Relaxed structures: Ni13In9 with Al on 4 of 9 In sites

The cell and atoms relaxed within their starting symmetry. The learned potential PET-MAD chose the sites of any additives.

The crystal (Al4In5Ni13), relaxed in r2SCAN:
{"group": "Cm", "cell": {"a": 10.087, "b": 8.099, "c": 8.686, "beta": 124.51}, "sites": [["Al", "2a", 0.215, 0.5, 0.6689], ["Al", "2a", 0.4949, 0, 0.9938], ["Al", "4b", 0.0441, 0.2193, 0.811], ["In", "2a", 0.174, 0, 0.6322], ["In", "2a", 0.2873, 0, 0.3277], ["In", "2a", 0.3285, 0.5, 0.3787], ["In", "4b", 0.4541, 0.2865, 0.1935], ["Ni", "2a", 0.0577, 0.5, 0.3308], ["Ni", "2a", 0.2298, 0.5, 0.9701], ["Ni", "2a", 0.252, 0, 0.9992], ["Ni", "2a", 0.4533, 0, 0.6833], ["Ni", "2a", 0.4931, 0.5, 0.9782], ["Ni", "4b", 0.0135, 0.2756, 0.5215], ["Ni", "4b", 0.1726, 0.2632, 0.136], ["Ni", "4b", 0.2598, 0.2551, 0.5151], ["Ni", "4b", 0.313, 0.2487, 0.8415]]}
